TaNb2V2 (Cm)

This crystal was modelled from TaNb4 (I4/m; itself a constructed crystal) by replacing 50% of the Nb by V in an ordered pattern.

r2SCAN: meta-GGA DFT, gave the structure
HSE06: hybrid DFT, relaxed for itself
PBEsol: plane-wave DFT, relaxed for itself
PET-MAD-S 1.6: machine-learned potential, relaxed for itself

Computing times, on virtual CPUs of a shared AMD EPYC server
Method | k-points | One run
r2SCAN | 11×11×11 | 3.9 min on 1 CPU
PBEsol | 11×11×11 | 2.1 min on 1 CPU
r2SCAN+SOC | 11×11×11 | 3.7 min on 2 CPUs
HSE06 | 9×9×9 | 84 s on 6 CPUs
PET-MAD-S 1.6 | n/a | under 1 s on 1 CPU
One run is the wall time to compute the 5-atom cell from scratch, at fixed geometry with those k-points, plus any analysis of its bands, orbitals and charges, which differs between methods.

HSE06 tends to make a metal's bands too wide and its moments too large, so a GGA is often nearer to measurement. The density of states is a broadened average over interpolated bands, and can be 20% or more from the value at the Fermi level itself.

{"space_group": "Cm (No. 8)", "abc_angstrom": [10.079, 3.187, 7.084], "angles": [90, 134.55, 90], "sites": [["V", "2a", 0.5924, 0, 0.3969], ["Nb", "2a", 0.3893, 0, 0.5812], ["V", "2a", 0.8128, 0, 0.2068], ["Nb", "2a", 0.1979, 0, 0.8009], ["Ta", "2a", 0.0077, 0, 0.0143]]}

Property | Method and value
Formation energy (eV/atom) | r2SCAN gives 0.058, HSE06 gives 0.054, PBEsol gives 0.056, PET-MAD-S 1.6 gives 0.034
Volume per atom (Å³) | r2SCAN gives 16.22, HSE06 gives 16.11, PBEsol gives 15.80, PET-MAD-S 1.6 gives 16.44
Bulk modulus (GPa) | PBEsol gives 189, PET-MAD-S 1.6 gives 143
Density of states within 0.4 eV of E_F (states/eV per atom) | r2SCAN gives 1.44, HSE06 gives 1.09, PBEsol gives 1.46
Shear modulus (GPa) | PBEsol gives 31, PET-MAD-S 1.6 gives 29
Debye temperature from elasticity (K) | PBEsol gives 240, PET-MAD-S 1.6 gives 232

It has no band gap in r2SCAN, and the states at the Fermi level are mainly V d and Nb d. It has none in HSE06 either.

At 0 K, r2SCAN finds no imaginary vibration at the zone centre, though HSE06 finds almost no stiffness against one strain. In r2SCAN it is unstable against its elements.